Relaxed structures from a DFT study of gaseous WOCl4; name: tetrachlorooxotungsten

They can include metastable forms and fragments. An ion may have rearranged or come apart. Learned potentials proposed many of the starting structures.

The cation of WOCl4 (4 Cl, 1 O and 1 W atoms, charge +1, doublet), relaxed in ωB97X-D3(BJ):
6
pbc="F F F"
W 0.069 0.078 0.231
O -0.661 -0.644 1.522
Cl -1.604 0.1 -1.458
Cl 0.201 -1.639 -1.409
Cl 2.228 -0.131 0.59
Cl -0.232 2.236 0.523

The anion of WOCl4 (4 Cl, 1 O and 1 W atoms, charge -1, doublet), relaxed in ωB97X-D3(BJ):
6
pbc="F F F"
W -0.015 -0.109 0.096
O -0.177 -1.361 1.192
Cl -2.187 0.324 -0.703
Cl 0.364 -1.134 -1.99
Cl 2.281 0.412 0.056
Cl -0.266 1.868 1.349
